Relaxed crystal structures

NaFeF4 (P21/c), relaxed in r2SCAN+U:
{"group": "P2_1/c", "cell": {"a": 7.851, "b": 5.309, "c": 7.512, "beta": 101.17}, "sites": [["Na", "4e", 0.1368, 0.2181, 0.3887], ["Fe", "4e", 0.3276, 0.7411, 0.1993], ["F", "4e", 0.1263, 0.538, 0.1857], ["F", "4e", 0.1872, 0.0217, 0.124], ["F", "4e", 0.3323, 0.6408, 0.9494], ["F", "4e", 0.4595, 0.0625, 0.7949]]}
